Relaxed structures: R3m InSe(0001) on P-3m1 CaZn2P2(0001)

1 cell of InSe(0001) on 1 of CaZn2P2(0001), with [11-20] along [11-20]; the film is strained by −0.4% and −0.4% in the plane and +0.5% along its normal. The learned potential PET-MAD placed the film on the substrate, for up to three pairs of terminations. DFT then relaxed up to 6 Å on each side of the interface, with the rest of the substrate held and the rest of the film rigid, and the same atoms of each slab alone.

The strained slab of R3m InSe(0001) alone (6 In and 6 Se atoms), relaxed in r2SCAN+rVV10:
12
Lattice="4.0037 0 0 -2.0019 3.4673 0 0 0 35.84" pbc="T T F"
Se 0.002 2.334 6.769
In 2.004 1.179 8.052
In 1.999 1.172 10.845
Se -0.003 2.329 12.123
Se -0.003 0.017 15.244
In -0.003 2.329 16.526
In -0.003 2.329 19.314
Se -0.003 0.017 20.594
Se 1.999 1.173 23.716
In -0.003 0.017 24.997
In 0.001 0.023 27.787
Se 2.003 1.179 29.07
